Relaxed surfaces of Nb33B6N14 (P321)

Miller indices refer to the conventional cell with roughly a = 5.3 Å, c = 27.9 Å. A slab's termination, or an adsorbate's site, needn't be the most stable one. Unless it was free, the lattice is the bulk crystal's, which may come from another functional.

A (0001) slab (6 B, 14 N and 33 Nb atoms), relaxed in PBEsol with the first 32 atoms held:
53
Lattice="5.2921 0 0 -2.646 4.5831 0 0 0 41.3188" pbc="T T F"
N 2.646 1.528 12.245
Nb -0.88 1.527 13.47
Nb 1.763 3.057 13.47
Nb -0.883 4.582 13.47
N 0 0 14.707
N 0 3.055 14.706
Nb 0.88 1.533 15.939
Nb -1.759 3.054 15.939
Nb 0.878 4.579 15.939
N 2.646 1.528 17.146
Nb 1.795 0 18.387
Nb -0.898 1.555 18.387
Nb 1.749 3.028 18.387
N 0 3.055 19.629
Nb 3.524 0.004 20.836
Nb 0.888 1.529 20.836
Nb 3.527 3.05 20.836
N 0 0 22.068
N 2.646 1.528 22.068
Nb 1.763 0.001 23.305
Nb 4.409 1.526 23.305
Nb 1.766 3.056 23.305
N 0 3.055 24.53
Nb 3.529 0.001 25.755
Nb 0.883 1.526 25.755
Nb 3.527 3.055 25.755
N 0 0 26.988
N 2.646 1.528 26.983
Nb 1.76 0.01 28.227
Nb 4.404 1.52 28.227
Nb 1.774 3.054 28.227
N 0 3.055 29.385
N 2.646 1.528 7.614
Nb 1.779 0.027 8.583
Nb 4.379 1.528 8.583
Nb 1.78 3.028 8.583
N 0 0 9.799
N 0 3.055 9.799
Nb 3.523 0.009 11.008
Nb 0.892 1.527 11.008
Nb 3.523 3.047 11.008
Nb 0.862 1.561 30.702
Nb -1.725 3.055 30.702
Nb 0.863 4.549 30.702
B 0 0 32.282
B -0.877 1.537 32.32
B 2.646 1.528 32.282
B 1.753 3.055 32.32
B -0.877 4.574 32.32
B 0 3.055 32.365
Nb 3.535 0.012 33.84
Nb 0.889 1.516 33.84
Nb 3.515 3.055 33.84

A (10-10) slab (18 B, 42 N and 99 Nb atoms), relaxed in PBEsol with the first 53 atoms held:
159
Lattice="5.2921 0 0 0 27.8538 0 0 0 27.0529" pbc="T T F"
Nb 1.795 0 12.015
Nb 3.524 2.448 12.011
N 0 3.68 12.015
Nb 1.763 4.918 12.014
Nb 3.529 7.367 12.014
N 0 8.601 12.015
Nb 1.76 9.839 12.006
B 0 13.927 12.015
B 1.773 13.927 12.015
Nb 3.514 15.541 11.973
Nb 1.76 18.014 12.025
N 0 19.253 12.015
Nb 3.529 20.487 12.016
Nb 1.763 22.936 12.017
N 0 24.174 12.015
Nb 3.524 25.405 12.019
Nb 3.514 12.312 12.057
N 2.646 1.241 13.543
Nb 0.88 2.448 13.548
Nb 4.412 4.918 13.543
N 2.646 6.143 13.543
Nb 0.881 7.367 13.543
Nb 4.42 9.839 13.545
N 2.646 10.997 13.543
Nb 0.925 12.312 13.534
B 2.646 14.011 13.543
Nb 4.404 18.014 13.535
N 2.646 19.258 13.543
Nb 0.883 20.487 13.542
Nb 4.409 22.936 13.541
N 2.646 24.173 13.543
Nb 0.888 25.405 13.544
Nb 4.395 0 13.57
B 4.406 13.927 13.551
Nb 0.852 15.541 13.576
Nb 1.749 0 15.044
Nb 3.498 12.312 15.038
Nb 3.534 2.448 15.069
N 0 3.681 15.071
Nb 1.763 4.918 15.073
Nb 3.529 7.367 15.072
N 0 8.596 15.071
Nb 1.758 9.839 15.079
B 0 13.843 15.071
B 1.76 13.927 15.063
Nb 3.572 15.541 15.08
N 0 16.856 15.071
Nb 1.774 18.014 15.069
Nb 3.527 20.487 15.071
N 0 21.711 15.071
Nb 1.766 22.936 15.071
Nb 3.527 25.405 15.065
N 0 26.612 15.071
B 4.429 13.938 7.409
B 2.641 13.959 7.395
N 2.643 3.66 7.48
N 2.637 8.574 7.46
Nb 0.885 12.428 7.504
Nb 0.878 15.523 7.48
N 2.628 19.26 7.456
N 2.655 24.194 7.472
Nb 0.963 2.563 7.595
Nb 4.341 4.728 7.62
Nb 0.949 7.519 7.599
Nb 4.326 9.651 7.585
Nb 4.231 18.054 7.594
Nb 1.042 20.491 7.612
Nb 4.247 22.963 7.609
Nb 1.057 25.439 7.625
Nb 4.3 27.717 7.677
N 0.011 1.217 8.911
N 5.291 6.133 8.908
Nb 1.749 9.829 8.929
N 5.277 11.024 8.866
Nb 3.558 12.349 8.872
B 1.752 13.947 8.941
Nb 3.503 15.556 8.912
Nb 1.706 17.965 8.904
N 5.289 19.263 8.914
Nb 3.552 20.528 8.934
Nb 1.737 22.898 8.934
N 0.009 24.174 8.924
Nb 3.534 2.438 8.969
Nb 1.755 4.905 8.95
Nb 3.531 7.362 8.953
B 5.279 14.026 8.951
Nb 3.579 25.451 8.957
Nb 1.743 27.814 8.984
Nb 0.836 12.32 10.43
Nb 4.443 -0.002 10.503
Nb 0.869 2.447 10.47
N 2.645 3.676 10.504
Nb 4.425 4.915 10.481
Nb 0.864 7.37 10.476
N 2.649 8.602 10.496
Nb 4.412 9.846 10.467
B 2.641 13.851 10.47
B 4.398 13.933 10.465
Nb 0.914 15.535 10.489
N 2.635 16.862 10.472
Nb 4.404 18.03 10.475
Nb 0.887 20.471 10.489
N 2.643 21.713 10.491
Nb 4.409 22.945 10.49
Nb 0.897 25.391 10.495
N 2.658 26.62 10.507
Nb 4.437 0.01 16.598
Nb 0.861 2.467 16.597
N 2.644 3.687 16.58
Nb 4.417 4.924 16.604
Nb 0.87 7.376 16.609
N 2.651 8.606 16.587
Nb 4.422 9.84 16.612
B 2.659 13.915 16.608
B 4.434 13.928 16.617
Nb 0.889 15.542 16.588
Nb 4.407 18.04 16.589
N 2.638 19.241 16.588
Nb 0.883 20.456 16.586
Nb 4.4 22.951 16.586
N 2.646 24.172 16.568
Nb 0.876 25.381 16.577
Nb 0.864 12.307 16.656
Nb 1.698 0.039 18.142
Nb 3.524 2.471 18.137
Nb 1.746 4.923 18.129
Nb 3.538 7.372 18.134
B 1.788 13.912 18.149
B 0.028 14.01 18.143
Nb 1.733 18.013 18.144
Nb 3.554 20.464 18.136
Nb 1.732 22.953 18.132
Nb 3.547 25.4 18.119
N 5.268 1.274 18.158
N 5.289 6.146 18.172
Nb 1.757 9.818 18.156
N 0.006 11.01 18.216
Nb 3.578 12.313 18.177
Nb 3.547 15.507 18.234
N 0.007 19.25 18.173
N 5.286 24.177 18.16
Nb 0.943 25.587 19.447
Nb 4.295 27.737 19.449
Nb 0.946 2.621 19.478
Nb 4.327 4.765 19.478
Nb 0.95 7.528 19.489
Nb 4.327 9.653 19.508
Nb 4.308 17.892 19.476
Nb 0.943 20.661 19.474
Nb 4.349 22.778 19.473
N 2.633 3.703 19.623
N 2.644 8.573 19.642
Nb 0.895 12.41 19.598
Nb 1.045 15.528 19.595
N 2.648 21.719 19.589
N 2.639 26.632 19.574
B 2.702 13.822 19.695
B 4.459 13.899 19.671
N 2.624 16.871 19.654

A (10-13) slab (18 B, 42 N and 99 Nb atoms), relaxed in PBEsol with the first 55 atoms held:
159
Lattice="5.2921 0 0 2.646 31.0624 0 0 0 26.8787" pbc="T T F"
Nb 3.529 18.37 11.269
Nb 4.404 15.481 11.537
Nb 6.17 29.202 11.5
Nb 0.868 8.993 11.798
Nb 3.572 12.58 11.827
Nb 7.041 26.317 11.814
Nb 1.774 6.117 12.037
N 2.646 30.305 12.049
N 2.646 16.592 12.094
Nb 6.173 23.46 12.071
Nb 0.883 3.225 12.312
N 5.292 27.442 12.339
N 5.292 13.763 12.401
Nb 1.763 20.566 12.354
N 5.292 7.157 12.548
B 2.646 10.46 12.474
B 4.419 10.46 12.474
Nb 1.763 0.353 12.595
Nb 6.175 17.695 12.637
N 2.646 24.54 12.61
N 2.646 4.327 12.855
Nb 1.774 14.802 12.912
N 5.292 21.677 12.9
Nb 3.527 28.522 12.878
Nb 3.572 8.34 13.121
Nb 4.395 25.665 13.135
Nb 6.16 11.926 13.151
Nb 4.404 5.438 13.412
Nb 3.524 22.779 13.449
Nb 3.529 2.549 13.68
Nb 4.409 19.891 13.721
B 1.76 9.78 13.851
B 5.292 9.859 13.882
Nb 3.527 17.018 14.008
Nb 7.058 30.739 13.966
N 5.292 3.655 14.227
Nb 6.18 27.849 14.242
Nb 4.406 14.121 14.292
N 2.646 21 14.27
N 2.646 0.775 14.508
Nb 0.852 7.674 14.47
Nb 7.087 24.977 14.529
Nb 3.498 11.217 14.589
N 5.292 18.116 14.55
Nb 1.76 4.77 14.766
N 2.646 15.235 14.832
Nb 6.18 22.104 14.817
N 2.646 28.954 14.789
Nb 0.881 1.873 15.05
Nb 1.766 19.214 15.093
B 2.646 9.032 15.177
B 4.406 9.111 15.207
Nb 4.409 30.062 15.338
Nb 6.175 16.341 15.379
Nb 3.524 27.174 15.609
Nb 0.952 0.256 7.66
Nb 1.675 17.592 7.687
Nb 3.517 11.06 7.783
Nb 6.245 14.651 7.906
N 2.682 1.174 7.965
N 5.246 18.517 8.009
Nb 4.338 28.35 7.954
Nb 4.342 8.173 8.191
N 2.657 15.801 8.189
N 2.631 29.505 8.167
N 2.594 9.251 8.33
B 1.764 12.494 8.294
B 5.301 12.518 8.325
Nb 3.578 25.482 8.256
Nb 3.659 5.236 8.387
Nb 4.281 22.555 8.434
N 5.346 26.576 8.422
Nb 4.26 2.328 8.567
N 5.351 6.376 8.647
Nb 3.687 19.683 8.623
N 2.58 23.694 8.704
Nb 4.405 16.767 8.814
Nb 6.18 30.49 8.779
Nb 0.912 10.381 8.987
Nb 3.512 13.967 8.982
Nb 7.011 27.696 9.021
Nb 1.729 7.505 9.263
Nb 6.176 24.816 9.308
Nb 0.836 4.652 9.644
B 4.414 11.861 9.73
Nb 7.093 21.977 9.684
Nb 1.76 1.703 9.847
B 2.643 11.909 9.756
Nb 6.184 19.039 9.89
N 2.637 5.698 10.118
Nb 1.752 16.177 10.19
N 5.295 23.027 10.174
Nb 3.538 29.898 10.161
N 5.306 2.806 10.355
Nb 3.504 9.75 10.367
Nb 6.145 13.258 10.446
N 2.634 20.135 10.409
Nb 4.423 27.006 10.449
Nb 4.374 6.814 10.667
N 5.275 17.259 10.73
Nb 3.549 24.115 10.737
N 5.314 30.982 10.689
Nb 3.535 3.9 10.947
Nb 4.4 21.234 10.997
B 5.296 11.072 11.065
B 1.755 11.154 11.09
Nb 4.424 1.037 11.211
Nb 1.771 13.451 15.678
Nb 3.496 6.956 15.932
Nb 4.448 24.314 15.918
Nb 0.92 10.538 15.952
Nb 4.405 4.083 16.144
Nb 3.54 21.445 16.147
N 5.284 28.277 16.143
N 5.305 14.57 16.193
Nb 3.563 1.199 16.394
Nb 4.394 18.554 16.444
N 2.664 25.409 16.468
B 1.763 8.392 16.612
B 5.28 8.393 16.599
N 2.645 11.711 16.577
N 2.633 5.129 16.717
Nb 3.523 15.655 16.725
N 5.32 22.528 16.744
Nb 7.056 29.364 16.684
N 5.308 2.286 16.959
Nb 4.394 12.793 17.036
N 2.641 19.662 16.99
Nb 6.215 26.508 17
Nb 0.877 6.243 17.237
Nb 3.513 9.821 17.239
Nb 7.116 23.609 17.197
Nb 1.816 3.309 17.45
Nb 6.129 20.708 17.511
Nb 0.928 0.497 17.821
Nb 1.735 17.873 17.862
B 2.654 7.837 18.124
B 4.378 7.782 18.093
Nb 6.148 15.061 18.1
Nb 4.435 28.753 18.057
Nb 1.562 12.164 18.321
Nb 3.693 25.886 18.258
N 2.608 1.608 18.446
Nb 4.203 22.958 18.432
N 5.348 18.984 18.501
Nb 3.496 5.657 18.591
Nb 0.868 9.067 18.649
Nb 4.306 2.725 18.711
N 2.605 16.056 18.711
Nb 3.645 20.152 18.718
N 2.691 29.746 18.669
N 5.301 13.321 18.93
Nb 4.333 17.202 18.923
N 5.282 27.021 18.877
Nb 6.266 30.888 18.894
B 1.707 6.957 19.235
B 5.352 6.988 19.231
Nb 3.567 14.243 19.214
Nb 7.014 27.942 19.187

A (01-11) slab (18 B, 42 N and 99 Nb atoms), relaxed in PBEsol with the first 74 atoms held:
159
Lattice="5.2921 0 0 -2.646 28.2283 0 0 0 29.7964" pbc="T T F"
Nb 0.852 13.384 11.78
Nb 3.527 3.409 11.912
Nb -1.763 21.703 11.994
N 0 2.217 12.103
Nb -0.888 10.95 12.222
N 0 20.486 12.193
Nb 1.749 0.997 12.331
N 2.646 9.722 12.416
Nb 1.76 19.265 12.404
Nb 0.883 8.51 12.617
Nb 0.888 26.805 12.703
Nb 3.514 16.817 12.754
N 2.646 25.588 12.902
Nb 4.409 6.093 13.015
B 0 15.23 13.058
B 1.773 15.23 13.058
Nb -0.883 24.368 13.101
N 2.646 4.872 13.214
Nb 0.888 3.656 13.413
Nb 3.514 13.644 13.362
Nb 0.883 21.951 13.499
Nb 1.76 11.195 13.712
N 2.646 20.739 13.7
Nb 4.395 1.236 13.785
N 0 9.975 13.923
Nb -0.888 19.51 13.894
N 2.646 0.015 14.013
Nb 3.529 8.757 14.122
Nb -1.766 27.052 14.204
Nb 0.852 17.077 14.336
Nb 1.763 6.341 14.519
B -0.886 15.48 14.573
B 2.646 15.561 14.552
Nb 1.766 24.616 14.611
N 0 5.12 14.722
Nb 0.925 13.884 14.819
N 0 23.407 14.809
Nb 3.524 3.903 14.918
N 2.646 12.588 15.041
Nb -1.765 22.199 15.008
Nb -0.872 11.445 15.231
Nb 1.795 1.488 15.319
Nb 1.774 19.759 15.408
Nb 0.881 9.006 15.631
N 0 18.617 15.597
Nb 0.878 27.301 15.721
N 2.646 7.797 15.829
Nb 3.572 17.321 15.82
N 2.646 26.085 15.917
Nb 4.412 6.589 16.028
B 0 15.643 16.087
B 1.76 15.725 16.066
Nb -0.883 24.864 16.119
Nb 3.498 14.128 16.302
Nb 0.88 4.153 16.435
Nb 0.883 22.447 16.517
N 2.646 2.961 16.625
Nb 1.758 11.694 16.744
N 2.646 21.23 16.716
Nb 4.395 1.741 16.853
N 0 10.466 16.938
Nb -0.886 20.009 16.926
Nb 3.529 9.254 17.139
Nb -1.759 27.549 17.226
Nb 0.868 17.561 17.277
N 0 26.332 17.424
Nb 1.763 6.837 17.537
B -0.873 15.974 17.58
B 2.646 15.974 17.58
Nb 1.763 25.112 17.623
N 0 5.616 17.736
Nb 3.534 4.4 17.935
Nb 0.868 14.388 17.884
Nb -1.763 22.695 18.022
Nb 1.044 2.592 7.641
N 2.701 1.508 7.689
Nb 4.362 0.438 7.99
N 0.001 24.834 8.414
Nb -1.676 25.938 8.383
N 0.019 4.175 8.619
Nb 1.675 5.352 8.691
Nb 1.696 23.812 8.728
Nb 3.628 2.97 8.912
N -0.005 20.015 9.193
Nb -1.697 21.073 9.17
Nb 1.749 0.468 9.298
N 2.601 9.327 9.449
Nb 4.323 10.315 9.415
Nb 1.677 18.968 9.504
N 2.653 27.48 9.473
Nb 1.056 8.029 9.694
Nb 0.902 26.291 9.679
Nb 3.523 16.221 9.877
B 0.031 14.806 10.016
Nb 4.473 5.543 10.068
B 1.779 14.729 10.054
Nb -0.889 23.871 10.083
N 2.667 4.408 10.229
N 2.65 22.654 10.243
Nb 0.923 3.167 10.428
N 0.018 11.828 10.438
Nb 3.639 13.151 10.354
Nb 0.897 21.447 10.476
Nb 1.752 10.736 10.739
Nb 4.446 0.733 10.812
Nb -0.902 19.029 10.857
N 2.64 17.84 11.003
Nb 3.548 8.28 11.09
Nb -1.776 26.541 11.198
N 0 7.084 11.283
Nb 0.913 16.556 11.252
N 0.007 25.339 11.411
Nb 1.763 5.862 11.536
B -0.882 14.976 11.547
B 2.647 14.88 11.572
Nb 1.775 24.114 11.59
N 0.006 21.474 18.215
Nb 1.726 2.012 18.31
Nb -0.876 11.933 18.264
N 2.662 10.709 18.433
Nb 1.768 20.257 18.443
N 0.003 0.782 18.586
Nb 0.88 9.513 18.624
Nb 0.892 27.806 18.727
Nb 3.481 17.824 18.879
Nb 4.401 7.061 19.071
B 1.752 16.227 19.105
B -0.005 16.306 19.085
Nb -0.895 25.374 19.144
Nb 1.002 4.591 19.276
N 2.706 5.843 19.356
Nb 3.565 14.636 19.357
N 2.645 24.167 19.372
Nb 0.892 22.946 19.538
Nb 4.316 2.367 19.58
N 0.005 13.329 19.626
Nb 1.742 12.153 19.763
Nb -0.897 20.527 19.964
Nb 3.513 9.686 20.112
Nb -1.681 27.91 20.101
N 2.631 19.363 20.211
Nb 1.704 7.392 20.31
N -0.025 8.554 20.413
Nb 0.907 18.056 20.425
Nb 1.694 25.762 20.424
N -0.008 26.837 20.396
B 2.63 16.398 20.608
B -0.895 16.481 20.601
Nb 0.839 14.941 20.852
Nb -1.698 23.018 20.895
Nb -1.095 12.428 21.179
N -0.009 22.003 21.211
Nb 1.682 20.922 21.264
Nb 0.936 10.139 21.423
N 2.668 11.101 21.419
Nb 3.522 18.206 21.783
B -0.009 16.693 22.131
B 1.774 16.715 22.132
Nb 3.535 15.195 22.287
